Relaxed crystal structures

MgNi2O3 (I4/mmm), relaxed in r2SCAN:
{"group": "I4/mmm", "cell": {"a": 2.957, "c": 12.517}, "sites": [["Mg", "2a", 0, 0, 0], ["Ni", "4e", 0, 0, 0.3327], ["O", "2b", 0, 0, 0.5], ["O", "4e", 0, 0, 0.1674]]}
